Relaxed structures from a DFT study of pyrrole adsorbed on bare Co(0001)

They can include metastable forms and reference structures, such as a clean host or a free molecule. Learned potentials proposed many of the starting structures, and made any amorphous part.

A slab (C4Co64H5N, net moment 114.9 μB), relaxed in r2SCAN+rVV10 with the first 32 atoms held:
74
Lattice="9.8533 0 0 -4.9267 8.5332 0 0 0 27" pbc="T T F"
Co 0 1.422 5
Co 2.463 1.422 5
Co 4.927 1.422 5
Co 7.39 1.422 5
Co -1.232 3.555 5
Co 1.232 3.555 5
Co 3.695 3.555 5
Co 6.158 3.555 5
Co -2.463 5.689 5
Co 0 5.689 5
Co 2.463 5.689 5
Co 4.927 5.689 5
Co -3.695 7.822 5
Co -1.232 7.822 5
Co 1.232 7.822 5
Co 3.695 7.822 5
Co 1.232 0.711 7.001
Co 3.695 0.711 7.001
Co 6.158 0.711 7.001
Co 8.622 0.711 7.001
Co 0 2.844 7.001
Co 2.463 2.844 7.001
Co 4.927 2.844 7.001
Co 7.39 2.844 7.001
Co -1.232 4.978 7.001
Co 1.232 4.978 7.001
Co 3.695 4.978 7.001
Co 6.158 4.978 7.001
Co -2.463 7.111 7.001
Co 0 7.111 7.001
Co 2.463 7.111 7.001
Co 4.927 7.111 7.001
Co 7.349 1.445 9.05
Co -1.272 3.579 9.05
Co 6.127 3.574 9.041
Co -0.027 1.438 9.056
Co 2.424 1.434 9.092
Co 4.874 1.432 9.067
Co 1.198 3.578 9.054
Co 3.656 3.579 9.054
Co -2.498 5.73 9.067
Co -0.041 5.721 9.061
Co 2.422 5.713 9.057
Co 4.887 5.711 9.054
Co 1.183 7.841 9.061
Co 3.658 7.84 9.054
Co -3.725 7.85 9.092
Co -1.294 7.858 9.138
Co 1.17 0.747 11.028
Co 6.146 0.729 10.967
Co 8.575 0.725 10.962
Co -0.035 2.878 10.962
Co 2.457 2.885 10.999
Co 4.921 2.878 10.959
Co 7.364 2.859 10.987
Co -1.254 4.979 10.967
Co 1.205 4.994 10.98
Co 3.662 4.997 10.979
Co 6.126 4.966 10.959
Co -0.023 7.124 11.016
Co 2.436 7.126 10.98
Co 4.888 7.096 10.999
Co 3.718 0.782 11.127
Co -2.513 7.055 11.127
N 1.52 0.545 13.008
C 2.838 1.13 12.981
C -3.256 7.644 12.98
C 3.801 0.073 13.081
C -1.858 7.338 13.081
H 2.938 2.114 13.426
H -4.058 7.067 13.426
H 4.778 0.19 13.528
H -1.473 6.433 13.528
H 0.838 0.939 13.645

A slab (C4Co64H5N, net moment 114.7 μB), relaxed in r2SCAN+rVV10 with the first 32 atoms held:
74
Lattice="9.8533 0 0 -4.9267 8.5332 0 0 0 27" pbc="T T F"
Co 0 1.422 5
Co 2.463 1.422 5
Co 4.927 1.422 5
Co 7.39 1.422 5
Co -1.232 3.555 5
Co 1.232 3.555 5
Co 3.695 3.555 5
Co 6.158 3.555 5
Co -2.463 5.689 5
Co 0 5.689 5
Co 2.463 5.689 5
Co 4.927 5.689 5
Co -3.695 7.822 5
Co -1.232 7.822 5
Co 1.232 7.822 5
Co 3.695 7.822 5
Co 1.232 0.711 7.001
Co 3.695 0.711 7.001
Co 6.158 0.711 7.001
Co 8.622 0.711 7.001
Co 0 2.844 7.001
Co 2.463 2.844 7.001
Co 4.927 2.844 7.001
Co 7.39 2.844 7.001
Co -1.232 4.978 7.001
Co 1.232 4.978 7.001
Co 3.695 4.978 7.001
Co 6.158 4.978 7.001
Co -2.463 7.111 7.001
Co 0 7.111 7.001
Co 2.463 7.111 7.001
Co 4.927 7.111 7.001
Co 7.346 1.451 9.047
Co -0.055 5.707 9.04
Co 2.42 5.716 9.047
Co 4.886 5.709 9.045
Co 1.19 7.846 9.049
Co -0.026 1.439 9.067
Co 4.877 1.444 9.078
Co -1.276 3.574 9.059
Co 1.202 3.573 9.06
Co 3.647 3.573 9.075
Co 6.1 3.57 9.075
Co -2.513 5.713 9.059
Co 3.654 7.847 9.051
Co -3.735 7.861 9.066
Co -1.275 7.861 9.063
Co 2.43 1.451 9.156
Co 6.15 0.72 10.969
Co 8.575 0.731 10.965
Co 4.847 2.838 11.03
Co -0.039 2.88 10.971
Co 7.343 2.865 10.984
Co -1.276 4.995 10.982
Co 1.188 5.032 10.955
Co 3.661 5.026 10.971
Co 6.116 4.988 10.987
Co -2.488 7.12 10.972
Co -0.013 7.11 10.958
Co 2.435 7.136 10.979
Co 4.885 7.119 10.966
Co 1.16 0.71 11.081
Co 3.709 0.661 11.12
Co 2.387 2.945 11.113
C 2.998 0.442 13.015
N 1.671 1.011 13.048
C 3.956 1.51 13.049
C 1.814 2.449 13.007
C 3.21 2.772 13.049
H 4.94 1.408 13.486
H 1.026 3.024 13.476
H 3.595 3.686 13.483
H -1.804 8.014 13.496
H 1.026 0.633 13.733

A slab (C4Co64H5N, net moment 115.1 μB), relaxed in r2SCAN+rVV10 with the first 32 atoms held:
74
Lattice="9.8533 0 0 -4.9267 8.5332 0 0 0 27" pbc="T T F"
Co 0 1.422 5
Co 2.463 1.422 5
Co 4.927 1.422 5
Co 7.39 1.422 5
Co -1.232 3.555 5
Co 1.232 3.555 5
Co 3.695 3.555 5
Co 6.158 3.555 5
Co -2.463 5.689 5
Co 0 5.689 5
Co 2.463 5.689 5
Co 4.927 5.689 5
Co -3.695 7.822 5
Co -1.232 7.822 5
Co 1.232 7.822 5
Co 3.695 7.822 5
Co 1.232 0.711 7.001
Co 3.695 0.711 7.001
Co 6.158 0.711 7.001
Co 8.622 0.711 7.001
Co 0 2.844 7.001
Co 2.463 2.844 7.001
Co 4.927 2.844 7.001
Co 7.39 2.844 7.001
Co -1.232 4.978 7.001
Co 1.232 4.978 7.001
Co 3.695 4.978 7.001
Co 6.158 4.978 7.001
Co -2.463 7.111 7.001
Co 0 7.111 7.001
Co 2.463 7.111 7.001
Co 4.927 7.111 7.001
Co -1.271 3.58 9.047
Co 2.421 5.721 9.05
Co 4.888 5.711 9.045
Co -0.027 1.436 9.081
Co 2.41 1.447 9.129
Co 4.874 1.442 9.066
Co 7.346 1.448 9.052
Co 1.211 3.569 9.081
Co 3.639 3.569 9.07
Co 6.117 3.582 9.052
Co -2.507 5.714 9.053
Co -0.044 5.714 9.051
Co 1.187 7.847 9.061
Co 3.646 7.844 9.051
Co -3.736 7.865 9.078
Co -1.272 7.857 9.067
Co 3.682 0.729 11.043
Co 6.127 0.732 10.98
Co 8.571 0.727 10.97
Co -0.065 2.884 10.953
Co 4.916 2.882 10.96
Co 7.35 2.866 10.983
Co -1.266 5.004 10.984
Co 1.199 5.01 10.965
Co 3.661 5.002 10.967
Co 6.118 5.002 10.991
Co -2.494 7.103 10.96
Co -0.033 7.128 10.986
Co 2.424 7.133 10.984
Co 4.883 7.118 10.966
Co 1.171 0.703 11.131
Co 2.436 2.891 11.13
C 2.539 1.436 12.96
H 3.545 1.017 13.102
C 2.252 2.828 13.205
C 1.336 0.689 13.291
H -3.644 8.162 13.487
H 2.958 3.555 13.581
C 0.379 1.627 13.682
N 0.939 2.857 13.716
H 0.398 3.71 13.761
H -0.652 1.473 13.962

A slab (C4Co64H5N, net moment 114.7 μB), relaxed in r2SCAN+rVV10 with the first 32 atoms held:
74
Lattice="9.8533 0 0 -4.9267 8.5332 0 0 0 27" pbc="T T F"
Co 0 1.422 5
Co 2.463 1.422 5
Co 4.927 1.422 5
Co 7.39 1.422 5
Co -1.232 3.555 5
Co 1.232 3.555 5
Co 3.695 3.555 5
Co 6.158 3.555 5
Co -2.463 5.689 5
Co 0 5.689 5
Co 2.463 5.689 5
Co 4.927 5.689 5
Co -3.695 7.822 5
Co -1.232 7.822 5
Co 1.232 7.822 5
Co 3.695 7.822 5
Co 1.232 0.711 7.001
Co 3.695 0.711 7.001
Co 6.158 0.711 7.001
Co 8.622 0.711 7.001
Co 0 2.844 7.001
Co 2.463 2.844 7.001
Co 4.927 2.844 7.001
Co 7.39 2.844 7.001
Co -1.232 4.978 7.001
Co 1.232 4.978 7.001
Co 3.695 4.978 7.001
Co 6.158 4.978 7.001
Co -2.463 7.111 7.001
Co 0 7.111 7.001
Co 2.463 7.111 7.001
Co 4.927 7.111 7.001
Co 4.885 5.724 9.041
Co 3.653 7.847 9.049
Co 4.884 1.448 9.056
Co -0.04 1.46 9.058
Co 2.424 1.453 9.054
Co 7.346 1.453 9.055
Co -1.261 3.582 9.09
Co 1.18 3.591 9.098
Co 3.653 3.583 9.054
Co 6.119 3.58 9.054
Co -2.486 5.707 9.063
Co -0.042 5.691 9.134
Co 2.404 5.707 9.069
Co -3.735 7.846 9.051
Co -1.265 7.844 9.058
Co 1.184 7.845 9.059
Co 1.208 0.723 10.964
Co 3.663 0.737 10.979
Co 6.123 0.739 10.982
Co 8.576 0.723 10.964
Co -0.033 2.832 11.032
Co 2.462 2.876 10.991
Co 4.892 2.866 10.976
Co 7.323 2.876 11.005
Co 3.683 5.014 10.961
Co 6.093 5.014 10.954
Co -2.506 7.149 10.964
Co -0.03 7.142 11.015
Co 4.89 7.143 10.987
Co 2.441 7.151 10.967
Co -1.343 5.017 11.114
Co 1.265 5.025 11.139
N -0.021 3.241 13.012
C -1.218 4.043 12.966
C 1.112 4.134 13.009
C -0.838 5.421 13.08
C 0.623 5.475 13.095
H 7.743 3.603 13.398
H 2.023 3.763 13.462
H -1.464 6.185 13.52
H 1.183 6.293 13.526
H -0.002 2.448 13.642

A slab (C4Co64H5N, net moment 102.4 μB), relaxed in rev-vdW-DF2 with the first 32 atoms held:
74
Lattice="9.8918 0 0 -4.9459 8.5665 0 0 0 27.1053" pbc="T T F"
Co 0 1.428 5.019
Co 2.473 1.428 5.019
Co 4.946 1.428 5.019
Co 7.419 1.428 5.019
Co -1.237 3.569 5.019
Co 1.237 3.569 5.019
Co 3.709 3.569 5.019
Co 6.182 3.569 5.019
Co -2.473 5.711 5.019
Co 0 5.711 5.019
Co 2.473 5.711 5.019
Co 4.946 5.711 5.019
Co -3.709 7.853 5.019
Co -1.237 7.853 5.019
Co 1.237 7.853 5.019
Co 3.709 7.853 5.019
Co 1.237 0.714 7.028
Co 3.709 0.714 7.028
Co 6.182 0.714 7.028
Co 8.656 0.714 7.028
Co 0 2.855 7.028
Co 2.473 2.855 7.028
Co 4.946 2.855 7.028
Co 7.419 2.855 7.028
Co -1.237 4.997 7.028
Co 1.237 4.997 7.028
Co 3.709 4.997 7.028
Co 6.182 4.997 7.028
Co -2.473 7.139 7.028
Co 0 7.139 7.028
Co 2.473 7.139 7.028
Co 4.946 7.139 7.028
Co 0.015 1.419 9.063
Co 2.48 1.411 9.077
Co 4.938 1.415 9.065
Co 7.425 1.425 9.06
Co -1.231 3.566 9.06
Co 1.245 3.566 9.064
Co 3.717 3.566 9.056
Co 6.193 3.563 9.053
Co -2.466 5.724 9.065
Co 0.007 5.711 9.067
Co 2.479 5.708 9.062
Co 4.953 5.707 9.057
Co 1.24 7.847 9.067
Co 3.717 7.847 9.064
Co -3.692 7.855 9.077
Co -1.248 7.859 9.108
Co 1.21 0.729 11.041
Co 6.213 0.717 10.992
Co 8.648 0.709 10.996
Co 7.431 2.849 11.011
Co 0 2.864 10.996
Co 2.488 2.87 10.997
Co 4.971 2.872 10.986
Co -1.224 4.968 10.992
Co 1.248 4.995 11.007
Co 3.714 4.994 10.999
Co 6.18 4.967 10.986
Co 0.004 7.137 11.012
Co 2.481 7.13 11.007
Co 4.941 7.118 10.997
Co 3.771 0.76 11.13
Co -2.482 7.062 11.13
N 1.644 0.479 12.987
C 2.971 1.067 12.981
C -3.149 7.602 12.98
C 3.938 0.003 13.052
C -1.744 7.295 13.052
H 4.919 0.117 13.514
H 3.069 2.044 13.458
H -1.353 6.388 13.514
H -3.947 7.03 13.458
H 0.953 0.878 13.628

A slab (C4Co64H5N, net moment 105.8 μB), relaxed in vdW-DF2 with the first 32 atoms held:
74
Lattice="10.2031 0 0 -5.1016 8.8362 0 0 0 27.9585" pbc="T T F"
Co 0 1.472 5.178
Co 2.55 1.472 5.178
Co 5.102 1.472 5.178
Co 7.652 1.472 5.178
Co -1.276 3.681 5.178
Co 1.276 3.681 5.178
Co 3.826 3.681 5.178
Co 6.377 3.681 5.178
Co -2.55 5.891 5.178
Co 0 5.891 5.178
Co 2.55 5.891 5.178
Co 5.102 5.891 5.178
Co -3.826 8.1 5.178
Co -1.276 8.1 5.178
Co 1.276 8.1 5.178
Co 3.826 8.1 5.178
Co 1.276 0.736 7.249
Co 3.826 0.736 7.249
Co 6.377 0.736 7.249
Co 8.928 0.736 7.249
Co 0 2.945 7.249
Co 2.55 2.945 7.249
Co 5.102 2.945 7.249
Co 7.652 2.945 7.249
Co -1.276 5.155 7.249
Co 1.276 5.155 7.249
Co 3.826 5.155 7.249
Co 6.377 5.155 7.249
Co -2.55 7.363 7.249
Co 0 7.363 7.249
Co 2.55 7.363 7.249
Co 5.102 7.363 7.249
Co 0.011 1.466 9.354
Co 2.569 1.463 9.361
Co 5.111 1.462 9.363
Co 7.665 1.466 9.358
Co -1.263 3.674 9.358
Co 1.288 3.674 9.357
Co 3.84 3.676 9.355
Co 6.392 3.673 9.355
Co -2.537 5.888 9.363
Co 0.014 5.882 9.356
Co 2.563 5.883 9.359
Co 5.114 5.882 9.355
Co -3.809 8.089 9.361
Co -1.267 8.095 9.372
Co 1.29 8.092 9.356
Co 3.839 8.093 9.357
Co 1.27 0.739 11.338
Co 0.022 7.351 11.348
Co 3.843 0.74 11.383
Co 6.398 0.732 11.354
Co 8.936 0.731 11.361
Co 0.008 2.941 11.361
Co 2.559 2.948 11.352
Co 5.117 2.947 11.354
Co 7.664 2.939 11.363
Co -1.262 5.138 11.354
Co 1.287 5.146 11.363
Co 3.836 5.149 11.362
Co 6.383 5.14 11.354
Co -2.545 7.348 11.383
Co 2.563 7.357 11.363
Co 5.103 7.355 11.352
C 3.902 0.046 14.564
H 4.972 0.172 14.574
N 1.71 0.486 14.617
H 0.837 0.991 14.568
C 2.965 1.069 14.589
H 3.084 2.138 14.609
H -1.491 6.652 14.573
H -4.137 7.307 14.609
C -1.916 7.642 14.564
C -3.27 7.944 14.589

The free adsorbate (C4H5N), relaxed in rev-vdW-DF2:
10
C4H5N
C 0.441 -1.112 -0.039
C 1.183 0.095 -0.159
C 0.289 1.143 -0.058
N -0.963 0.603 0.118
C -0.886 -0.769 0.131
H 0.833 -2.124 -0.075
H 2.254 0.189 -0.303
H 0.438 2.216 -0.097
H -1.816 1.138 0.223
H -1.772 -1.38 0.259

The free adsorbate (C4H5N), relaxed in vdW-DF2:
10
C4H5N
C 0.44 -1.116 -0.039
C 1.186 0.097 -0.159
C 0.293 1.149 -0.059
N -0.97 0.608 0.119
C -0.889 -0.775 0.131
H 0.831 -2.119 -0.074
H 2.249 0.189 -0.302
H 0.443 2.213 -0.097
H -1.818 1.139 0.223
H -1.767 -1.383 0.258
